Relaxed surfaces of VPO5 (P4/n)

Miller indices refer to the conventional cell with roughly a = 6.0 Å, c = 4.4 Å. A slab's termination, or an adsorbate's site, needn't be the most stable one. Unless it was free, the lattice is the bulk crystal's, which may come from another functional.

A (001) slab (50 O, 10 P and 10 V atoms), relaxed in r2SCAN+rVV10 with the first 26 atoms held:
70
Lattice="6.0056 0 0 0 6.0056 0 0 0 37.1936" pbc="T T F"
O 4.181 0.3 15.244
O 4.828 2.702 15.244
O 2.702 4.181 15.244
O 0.3 4.828 15.244
V 4.504 4.504 15.609
O 1.501 1.501 15.766
O 4.504 4.504 17.184
V 1.501 1.501 17.342
O 5.705 1.178 17.707
O 3.303 1.825 17.707
O 1.178 3.303 17.707
O 1.825 5.705 17.707
P 4.504 1.501 18.597
P 1.501 4.504 18.597
O 4.181 0.3 19.487
O 4.828 2.702 19.487
O 2.702 4.181 19.487
O 0.3 4.828 19.487
V 4.504 4.504 19.852
O 1.501 1.501 20.009
O 4.504 4.504 21.427
V 1.501 1.501 21.585
O 5.705 1.178 21.95
O 3.303 1.825 21.95
O 1.178 3.303 21.95
O 1.825 5.705 21.95
O 1.501 1.501 7.251
V 1.501 1.501 8.8
O 5.697 1.158 9.178
O 3.312 1.845 9.178
O 1.158 3.312 9.178
O 1.845 5.697 9.178
P 4.504 1.501 10.064
P 1.501 4.504 10.064
O 4.178 0.29 10.952
O 4.83 2.712 10.952
O 2.712 4.178 10.952
O 0.29 4.83 10.952
V 4.504 4.504 11.374
O 1.501 1.501 11.525
O 4.504 4.504 12.948
V 1.501 1.501 13.097
O 5.703 1.179 13.461
O 3.305 1.824 13.461
O 1.179 3.305 13.461
O 1.824 5.703 13.461
P 4.504 1.501 14.353
P 1.501 4.504 14.353
P 4.504 1.501 22.84
P 1.501 4.504 22.84
O 4.182 0.302 23.733
O 4.827 2.701 23.733
O 2.701 4.182 23.733
O 0.302 4.827 23.733
V 4.504 4.504 24.096
O 1.501 1.501 24.246
O 4.504 4.504 25.669
V 1.501 1.501 25.82
O 5.715 1.175 26.241
O 3.293 1.828 26.241
O 1.175 3.293 26.241
O 1.828 5.715 26.241
P 4.504 1.501 27.129
P 1.501 4.504 27.129
O 4.161 0.309 28.016
O 4.847 2.694 28.016
O 2.694 4.161 28.016
O 0.309 4.847 28.016
V 4.504 4.504 28.393
O 4.504 4.504 29.943
